Relaxed point defects in La3SrLiZnSb2O12 (P1)

Each is one defect in a periodic cell, named by the atoms that it adds and removes. Nearby atoms may have rearranged, and its site needn't be the most stable one. Unless it was free, the lattice is the bulk crystal's, which may come from another functional.

One O vacancy (La12Li4O47Sb8Sr4Zn4, charge +2), loosely relaxed in r2SCAN:
79
Lattice="-11.2722 -0.0088 -0.0023 -5.6182 -5.7068 -7.9925 5.6292 -5.6933 7.9991" pbc="T T T"
O -12.753 -5.499 -7.598
La -11.247 -6.941 -5.986
La -5.665 -6.89 -5.976
O -10.81 -4.384 -5.973
La -14.018 -4.296 -5.962
O -8.872 -7.23 -5.851
O -5.152 -4.338 -5.914
O -14.523 -7.216 -5.827
O -6.838 -8.271 -4.319
O -12.835 -5.62 -4.317
O -7.245 -5.527 -4.337
Sb -2.776 -7.176 -3.905
Sb -8.418 -7.112 -3.926
Zn -11.236 -4.279 -3.91
Zn -5.613 -4.243 -3.897
O -3.809 -3.097 -3.662
O -9.506 -8.758 -3.599
O -3.871 -8.831 -3.576
O -9.958 -5.903 -3.633
O -4.297 -5.926 -3.607
O -9.579 -3.047 -3.594
O -2.37 -7.068 -2.002
O -8.017 -6.952 -2.029
O -11.63 -9.858 -1.852
O -6.077 -9.937 -1.901
Sr -11.163 -7.272 -1.874
Sr -5.568 -7.321 -1.92
La -8.477 -4.508 -1.89
O -11.739 -4.188 -1.89
O -6.087 -4.136 -1.902
Sr -5.622 -1.536 -1.909
La -2.869 -4.608 -1.838
Sr -11.111 -1.567 -1.797
La -2.753 -10.053 -1.743
O -4.007 -3.137 -0.251
O -4.059 -8.775 -0.191
Li -8.367 -7.191 -0.18
O -4.476 -5.832 -0.239
O -9.643 -3.138 -0.236
O -9.62 -8.771 -0.09
O -10.095 -5.836 -0.104
Li -2.841 -7.144 0.032
Sb -5.615 -4.244 0.036
Li -8.407 -1.422 0.014
Li -2.81 -1.401 0.015
Sb -5.608 -9.967 0.055
Sb 0.062 -9.911 0.121
Sb 0.019 -4.231 0.059
O -1.494 -11.092 0.436
O -6.812 -8.428 0.426
O -1.163 -8.397 0.43
O -7.191 -5.419 0.384
O -1.566 -5.393 0.4
O -6.759 -2.681 0.422
O -1.11 -2.652 0.416
La -5.59 -6.906 1.923
La -0.238 -6.84 2.004
O -5.162 -4.351 2
O 0.419 -4.297 2.03
La -8.419 -3.993 1.966
La -2.768 -3.977 2.005
La -2.771 -9.765 2.057
O -3.214 -7.244 2.14
O -6.992 -8.324 3.434
O -7.337 -5.661 3.434
O -1.662 -5.514 3.643
O -6.881 -2.674 3.637
O -1.267 -8.281 3.703
O 1.25 -6.127 3.984
Sb -2.851 -7.102 4.08
Zn -5.587 -4.242 4.057
Zn 0.01 -4.218 4.065
Sb 2.894 -7.147 4.195
O -4.423 -5.917 4.329
O -2.458 -6.908 5.975
O 3.307 -6.823 6.011
La -2.875 -4.481 6.131
O 1.23 -5.768 7.744
O -4.395 -5.756 7.857

One O vacancy (La12Li4O47Sb8Sr4Zn4, charge +1, atomic moments summing to 0.7 μB), loosely relaxed in r2SCAN:
79
Lattice="-11.2722 -0.0088 -0.0023 -5.6182 -5.7068 -7.9925 5.6292 -5.6933 7.9991" pbc="T T T"
O -12.783 -5.455 -7.583
La -11.256 -6.92 -5.998
La -5.649 -6.9 -5.999
O -10.777 -4.396 -5.985
O -5.141 -4.391 -5.962
O -14.529 -7.22 -5.837
O -7.246 -5.536 -4.364
O -6.841 -8.284 -4.34
O -12.859 -5.57 -4.349
Sb -8.415 -7.119 -3.926
Sb -2.777 -7.132 -3.909
Zn -11.224 -4.263 -3.921
Zn -5.612 -4.265 -3.914
O -9.505 -8.764 -3.587
O -3.862 -8.781 -3.578
O -9.963 -5.916 -3.631
O -4.321 -5.92 -3.623
O -9.531 -3.071 -3.583
O -3.894 -3.117 -3.628
O -2.365 -6.964 -2.013
O -7.997 -6.948 -2.031
O -6.119 -9.858 -1.877
O -11.694 -9.842 -1.869
Sr -11.186 -7.272 -1.872
Sr -5.537 -7.3 -1.906
La -8.486 -4.52 -1.878
La -2.853 -4.54 -1.867
O -11.708 -4.227 -1.877
O -6.105 -4.185 -1.881
Sr -11.217 -1.604 -1.882
Sr -5.559 -1.608 -1.912
O -4.03 -8.816 -0.233
Li -8.36 -7.199 -0.167
O -4.456 -5.825 -0.213
O -9.641 -3.139 -0.237
O -4.021 -3.136 -0.242
O -9.614 -8.809 -0.14
O -10.078 -5.851 -0.104
Li -2.829 -7.15 0.021
Li -8.428 -1.423 -0.005
Li -2.83 -1.424 -0.001
Sb -5.612 -9.951 0.053
Sb 0.047 -9.93 0.081
Sb -5.618 -4.26 0.054
Sb 0.035 -4.244 0.065
O -1.523 -11.1 0.394
O -7.184 -5.432 0.435
O -1.536 -5.407 0.437
O -6.762 -2.693 0.435
O -1.12 -2.672 0.4
O -6.793 -8.404 0.499
O -1.113 -8.376 0.467
La -8.375 -9.892 2.041
La -2.751 -9.753 2.018
La -5.604 -6.887 2.001
La -0.161 -6.834 2.026
O -5.154 -4.339 2.017
O 0.454 -4.292 2.031
La -8.393 -3.968 1.995
La -2.768 -3.998 2.009
O -3.243 -7.27 2.145
O -3.264 -1.538 2.143
O -6.865 -8.334 3.596
O -7.275 -5.53 3.576
O -1.658 -5.526 3.612
O -6.866 -2.605 3.642
O -1.235 -8.287 3.672
Sb 2.817 -7.13 4.026
Sb -2.82 -7.118 4.076
Zn -5.617 -4.24 4.075
Zn 0.01 -4.222 4.09
O 1.199 -5.941 4.237
O -4.391 -5.931 4.344
O 3.212 -6.933 5.908
O -2.388 -6.929 5.963
La -2.887 -4.523 6.122
La 2.791 -4.502 6.137
O 1.181 -5.799 7.742
O -4.448 -5.797 7.766

One O vacancy (La30Li10O119Sb20Sr10Zn10), relaxed in r2SCAN:
199
Lattice="11.2654 -5.6889 8.0002 11.2901 -5.6936 -7.9891 5.6128 11.4069 7.9893" pbc="T T T"
O 11.778 -4.363 -5.95
O 15.295 -5.568 -4.353
O 10.035 -2.577 -4.336
Sb 14.021 -1.424 -4.132
Zn 11.297 -4.267 -3.897
O 12.546 -5.971 -3.658
O 12.976 -3.169 -3.571
O 7.385 -3.073 -3.569
O 12.444 -0.153 -3.634
O 14.436 -1.28 -2.195
O 14.528 -6.955 -2.022
Sr 16.9 -1.583 -1.956
O 8.894 -1.228 -2.034
Sr 16.987 -7.275 -1.887
La 14.042 -4.501 -1.893
O 10.782 -4.193 -1.868
O 16.452 -4.175 -1.888
Sr 5.7 -1.606 -1.888
Sr 11.372 -1.624 -1.922
La 14.018 1.12 -1.946
O 12.899 2.559 -0.25
O 18.542 -8.815 -0.218
O 12.445 -5.816 -0.199
O 18.094 -5.799 -0.201
O 7.253 -3.129 -0.223
O 12.889 -3.129 -0.234
O 18.532 -3.12 -0.226
O 1.187 -0.102 -0.214
O 6.801 -0.112 -0.234
O 12.426 -0.128 -0.236
O 18.061 -0.124 -0.247
Li 19.726 -7.116 0.037
Sb 16.929 -4.232 0.047
Li 8.462 -1.425 0.02
Li 14.072 -1.433 -0.018
Sb 11.295 1.46 0.047
Sb 16.917 1.453 0.034
Li 14.096 4.273 0.015
Sb 11.292 -4.245 0.06
Sb 5.648 1.457 0.071
O 15.374 -5.4 0.42
O 10.15 -2.679 0.444
O 15.774 -2.664 0.402
O 4.093 0.276 0.426
O 9.722 0.306 0.41
O 15.345 0.287 0.367
O 15.794 3.03 0.444
O 21.441 -8.349 0.488
O 21.022 -5.405 0.454
O 10.16 3.03 0.457
La 19.78 -9.725 2.03
La 16.874 -6.862 2.019
O 11.75 -4.335 2.031
O 17.36 -4.315 2.023
La 8.514 -4.025 2.024
La 14.15 -4.022 2.006
La 19.758 -3.995 2.011
La 5.629 -1.219 2.013
La 11.24 -1.184 1.998
La 16.876 -1.186 1.982
O 6.129 1.301 2.017
O 11.753 1.34 2.016
O 17.36 1.331 2.005
La 8.525 1.671 2.02
La 14.147 1.677 1.984
La 19.769 1.666 2.011
La 11.243 4.521 2.013
La 16.88 4.515 2.017
La 22.416 -6.822 2.057
O 19.257 -1.54 2.148
La 2.908 1.573 2.067
O 13.627 4.145 2.146
O 19.26 4.143 2.149
O 19.254 -7.255 2.16
O 8.006 -1.55 2.156
O 13.617 -1.558 2.155
O 8.01 4.135 2.157
O 15.259 -5.509 3.645
O 20.864 -5.515 3.608
O 15.683 -2.571 3.649
O 21.309 -2.576 3.648
O 9.64 0.181 3.642
O 15.261 0.18 3.619
O 20.9 0.175 3.633
O 4.463 3.056 3.626
O 9.631 5.878 3.63
O 15.261 5.876 3.631
O 10.057 -2.572 3.67
O 10.07 3.117 3.673
O 15.68 3.112 3.658
O 21.311 3.1 3.654
Sb 14.103 -7.104 4.079
Sb 19.711 -7.105 4.082
Zn 11.299 -4.22 4.097
Zn 16.909 -4.224 4.094
Zn 22.541 -4.205 4.103
Sb 8.477 -1.408 4.078
Sb 14.105 -1.408 4.067
Sb 19.733 -1.406 4.068
Zn 16.917 1.449 4.078
Zn 5.672 1.457 4.073
Zn 11.3 1.452 4.079
Zn 22.56 1.47 4.093
Sb 8.483 4.28 4.076
Sb 14.101 4.282 4.063
Sb 19.73 4.258 4.075
Zn 11.274 7.159 4.087
O 18.167 -0.216 4.347
O 6.91 5.47 4.342
O 12.54 5.483 4.346
O 12.537 -5.908 4.362
O 18.146 -5.912 4.359
O 7.39 -3.052 4.416
O 13.032 -3.055 4.435
O 18.652 -3.059 4.412
O 24.303 -3.015 4.41
O 6.915 -0.21 4.36
O 12.55 -0.212 4.37
O 23.807 -0.182 4.365
O 7.416 2.624 4.412
O 13.022 2.631 4.411
O 18.656 2.603 4.401
O 14.514 -6.923 5.977
O 8.888 -1.232 5.979
O 14.539 -1.219 5.962
O 20.146 -1.234 5.967
O 25.799 -1.173 5.979
O 8.904 4.458 5.968
O 14.51 4.451 5.964
La 19.662 -4.506 6.143
O 10.841 -4.116 6.146
O 16.409 -4.133 6.137
O 22.035 -4.113 6.125
Sr 11.339 -1.558 6.127
Sr 16.999 -1.582 6.103
Sr 22.617 -1.569 6.114
La 8.409 1.192 6.133
La 14.042 1.209 6.127
La 19.671 1.187 6.137
La 25.329 1.224 6.14
O 10.832 1.486 6.133
O 16.427 1.526 6.123
O 22.068 1.549 6.12
Sr 11.347 4.095 6.098
Sr 16.973 4.108 6.11
La 8.378 6.863 6.121
La 14.017 6.877 6.132
O 5.137 7.235 6.094
O 10.781 7.229 6.111
La 14.02 -4.517 6.15
O 18.501 -3.106 7.779
O 18.076 -0.11 7.792
O 23.715 -0.093 7.797
O 12.892 2.577 7.769
O 18.512 2.578 7.761
O 12.423 5.585 7.778
O 7.233 8.262 7.755
O 12.916 -3.087 7.865
Li 14.161 -1.45 7.852
O 12.457 -0.139 7.875
Li 19.726 -1.417 8.032
Li 8.432 4.275 8.001
Li 14.083 4.289 8.022
Li 19.712 4.288 8.016
Sb 11.269 7.156 8.047
Li 8.434 9.963 8.016
Sb 11.307 -4.216 8.089
Sb 11.302 1.455 8.075
Sb 16.92 1.455 8.066
Sb 22.557 1.475 8.056
O 15.35 0.292 8.443
O 20.99 0.314 8.405
O 26.637 0.334 8.416
O 10.145 3.02 8.425
O 15.778 3.029 8.441
O 21.414 3.042 8.44
O 9.705 5.993 8.407
O 15.341 6.002 8.419
O 10.127 8.721 8.429
O 15.748 -2.675 8.506
O 11.738 1.383 10.033
O 17.389 1.38 10.022
O 22.994 1.37 10.027
La 14.161 1.749 10.031
La 19.78 1.693 10.014
La 11.231 4.523 10.008
La 16.869 4.543 10.011
O 11.722 7.059 10.015
La 16.903 -1.17 10.054
O 13.616 4.197 10.149
O 19.247 4.165 10.149
O 15.282 0.256 11.625
O 15.247 5.924 11.646
O 21.298 3.138 11.659
O 15.675 3.175 11.655
Zn 16.905 1.483 12.076
Sb 14.089 4.329 12.074
O 18.639 2.648 12.41
Sr 16.951 4.115 14.101

One O vacancy (La12Li4O47Sb8Sr4Zn4, charge +2), loosely relaxed in HSE06:
79
Lattice="-11.2722 -0.0088 -0.0023 -5.6182 -5.7068 -7.9925 5.6292 -5.6933 7.9991" pbc="T T T"
O -12.751 -5.482 -7.587
La -11.258 -6.923 -5.981
La -5.671 -6.867 -5.971
O -10.791 -4.404 -5.984
La -14.002 -4.274 -5.967
O -5.125 -4.352 -5.924
O -14.547 -7.233 -5.814
O -8.896 -7.245 -5.836
O -7.262 -5.528 -4.356
O -6.844 -8.259 -4.337
O -12.854 -5.621 -4.337
Sb -2.778 -7.177 -3.907
Sb -8.418 -7.111 -3.928
Zn -11.233 -4.277 -3.908
Zn -5.613 -4.238 -3.897
O -9.481 -8.76 -3.584
O -3.848 -8.835 -3.565
O -9.957 -5.919 -3.62
O -4.293 -5.939 -3.594
O -9.555 -3.051 -3.58
O -3.784 -3.095 -3.65
O -2.352 -7.056 -2.017
O -7.998 -6.938 -2.045
O -6.096 -9.921 -1.888
Sr -11.16 -7.284 -1.872
Sr -5.564 -7.33 -1.92
La -8.483 -4.526 -1.884
O -11.758 -4.172 -1.876
O -6.106 -4.121 -1.888
Sr -5.617 -1.55 -1.91
O -11.648 -9.844 -1.836
La -2.876 -4.626 -1.837
Sr -11.108 -1.579 -1.792
La -2.759 -10.066 -1.738
O -4.496 -5.834 -0.252
O -4.003 -3.157 -0.258
O -4.054 -8.796 -0.197
Li -8.367 -7.195 -0.189
O -9.638 -3.159 -0.242
O -9.614 -8.79 -0.098
O -10.119 -5.841 -0.122
Li -2.846 -7.147 0.032
Sb -5.614 -4.242 0.036
Li -8.407 -1.426 0.009
Li -2.812 -1.402 0.015
Sb -5.608 -9.965 0.054
Sb 0.067 -9.909 0.122
Sb 0.021 -4.231 0.058
O -1.49 -11.072 0.449
O -6.791 -8.43 0.44
O -7.186 -5.401 0.388
O -1.567 -5.373 0.411
O -6.736 -2.679 0.44
O -1.087 -2.651 0.435
O -1.14 -8.394 0.452
La -5.612 -6.885 1.926
La -0.254 -6.811 2.007
O -5.141 -4.372 1.989
O 0.439 -4.316 2.018
La -8.408 -3.982 1.965
La -2.765 -3.956 2.004
La -2.766 -9.742 2.057
O -3.243 -7.26 2.153
O -7.007 -8.311 3.42
O -7.354 -5.667 3.424
O -1.681 -5.514 3.623
O -6.885 -2.659 3.622
O -1.272 -8.267 3.684
O 1.253 -6.154 3.982
Sb -2.851 -7.102 4.076
Zn -5.583 -4.236 4.057
Zn 0.011 -4.214 4.062
Sb 2.899 -7.145 4.2
O -4.422 -5.932 4.343
O -2.438 -6.895 5.958
O 3.325 -6.805 6
La -2.881 -4.499 6.134
O 1.209 -5.771 7.729
O -4.412 -5.756 7.84

One O vacancy (La12Li4O47Sb8Sr4Zn4, charge +1, atomic moments summing to 0.6 μB), relaxed in HSE06:
79
Lattice="-11.2722 -0.0088 -0.0023 -5.6182 -5.7068 -7.9925 5.6292 -5.6933 7.9991" pbc="T T T"
O -12.782 -5.436 -7.572
La -11.263 -6.901 -5.991
La -5.658 -6.88 -5.993
O -10.758 -4.414 -5.995
O -5.115 -4.402 -5.973
O -14.552 -7.236 -5.824
O -6.847 -8.274 -4.357
O -12.878 -5.57 -4.367
O -7.264 -5.537 -4.381
Sb -8.416 -7.12 -3.929
Sb -2.779 -7.132 -3.912
Zn -11.222 -4.261 -3.919
Zn -5.611 -4.26 -3.913
O -9.481 -8.769 -3.576
O -3.841 -8.784 -3.567
O -9.961 -5.931 -3.618
O -4.316 -5.93 -3.61
O -9.508 -3.075 -3.569
O -3.871 -3.116 -3.621
O -7.978 -6.933 -2.049
O -2.347 -6.948 -2.029
O -11.716 -9.829 -1.855
O -6.135 -9.845 -1.862
Sr -11.181 -7.284 -1.872
Sr -5.534 -7.31 -1.908
La -2.862 -4.554 -1.862
La -8.494 -4.535 -1.872
O -11.729 -4.21 -1.862
O -6.123 -4.165 -1.867
Sr -11.207 -1.618 -1.882
Sr -5.56 -1.616 -1.913
O -4.025 -8.838 -0.239
Li -8.361 -7.201 -0.176
O -4.477 -5.828 -0.228
O -9.636 -3.16 -0.241
O -4.017 -3.154 -0.249
O -9.61 -8.827 -0.144
O -10.1 -5.856 -0.122
Li -2.833 -7.152 0.017
Li -8.431 -1.427 -0.009
Li -2.831 -1.427 0.001
Sb -5.609 -9.951 0.055
Sb 0.049 -9.927 0.08
Sb -5.615 -4.258 0.055
Sb 0.039 -4.245 0.067
O -1.52 -11.081 0.403
O -7.177 -5.415 0.436
O -1.532 -5.392 0.448
O -1.096 -2.671 0.419
O -6.77 -8.405 0.506
O -1.09 -8.374 0.487
O -6.738 -2.689 0.451
La -8.358 -9.865 2.039
La -2.746 -9.732 2.018
La -5.626 -6.867 2.003
La -0.175 -6.806 2.033
O -5.134 -4.363 2.007
O 0.477 -4.32 2.023
La -8.38 -3.96 1.991
La -2.762 -3.978 2.005
O -3.271 -7.284 2.16
O -3.286 -1.554 2.156
O -6.877 -8.32 3.577
O -7.297 -5.539 3.557
O -1.679 -5.53 3.596
O -6.872 -2.592 3.626
O -1.241 -8.273 3.655
Sb 2.819 -7.129 4.032
Sb -2.823 -7.121 4.074
Zn -5.616 -4.236 4.075
Zn 0.011 -4.22 4.09
O 1.205 -5.961 4.251
O -4.388 -5.945 4.354
O -2.374 -6.913 5.947
O 3.236 -6.919 5.899
La -2.895 -4.536 6.126
La 2.781 -4.518 6.138
O 1.16 -5.802 7.727
O -4.467 -5.796 7.752

One O vacancy (La12Li4O47Sb8Sr4Zn4), relaxed in HSE06:
79
Lattice="-11.2722 -0.0088 -0.0023 -5.6182 -5.7068 -7.9925 5.6292 -5.6933 7.9991" pbc="T T T"
O -12.799 -5.406 -7.561
La -11.271 -6.887 -6.003
La -5.64 -6.882 -6.002
O -10.734 -4.429 -6.005
O -5.117 -4.42 -5.999
O -14.542 -7.249 -5.835
O -6.846 -8.283 -4.371
O -12.47 -8.247 -4.351
O -12.903 -5.539 -4.374
O -7.265 -5.543 -4.401
Sb -8.413 -7.124 -3.931
Sb -2.783 -7.112 -3.917
Zn -5.61 -4.276 -3.915
Zn -11.211 -4.25 -3.928
O -9.474 -8.773 -3.562
O -3.825 -8.767 -3.574
O -4.357 -5.964 -3.645
O -9.962 -5.937 -3.613
O -3.925 -3.17 -3.566
O -9.474 -3.089 -3.559
O -7.961 -6.928 -2.052
O -2.36 -6.89 -2.036
O -11.728 -9.815 -1.857
Sr -11.206 -7.281 -1.877
Sr -5.512 -7.3 -1.886
La -8.499 -4.536 -1.862
La -2.852 -4.492 -1.897
O -11.712 -4.218 -1.853
Sr -5.518 -1.657 -1.926
Sr -11.282 -1.627 -1.942
O -6.17 -9.793 -1.843
O -6.14 -4.2 -1.846
O -4.011 -8.86 -0.259
O -9.612 -8.838 -0.16
Li -8.367 -7.181 -0.163
O -4.46 -5.82 -0.215
O -9.631 -3.158 -0.234
O -4.02 -3.15 -0.241
O -10.083 -5.856 -0.149
Li -2.825 -7.136 0.003
Li -8.449 -1.44 -0.01
Li -2.84 -1.438 0
Sb -5.609 -9.943 0.054
Sb 0.042 -9.936 0.061
Sb -5.611 -4.269 0.068
Sb 0.051 -4.25 0.071
O -1.529 -11.095 0.382
O -1.102 -2.685 0.416
O -6.752 -8.392 0.544
O -1.078 -8.371 0.497
O -7.169 -5.425 0.473
O -1.503 -5.408 0.47
O -6.739 -2.701 0.463
La -2.736 -9.721 1.992
La -0.129 -6.811 2.038
O -5.126 -4.349 2.018
O 0.502 -4.332 2.021
La -8.36 -3.963 2.03
La -2.759 -3.991 2
La -8.351 -9.795 2.055
La -5.651 -6.86 2.069
O -3.292 -7.295 2.169
O -3.297 -1.566 2.16
O -6.798 -8.335 3.643
O -1.226 -8.276 3.638
O -7.257 -5.454 3.642
O -1.678 -5.538 3.578
Sb -8.53 -7.131 3.881
Sb -2.806 -7.13 4.075
Zn -5.62 -4.225 4.09
Zn -0.001 -4.22 4.107
O -4.368 -5.954 4.369
O 1.175 -5.862 4.385
O 3.174 -6.984 5.803
O -2.335 -6.922 5.943
La -2.902 -4.557 6.135
La 2.751 -4.604 6.063
O -4.492 -5.816 7.716
O 1.13 -5.818 7.721
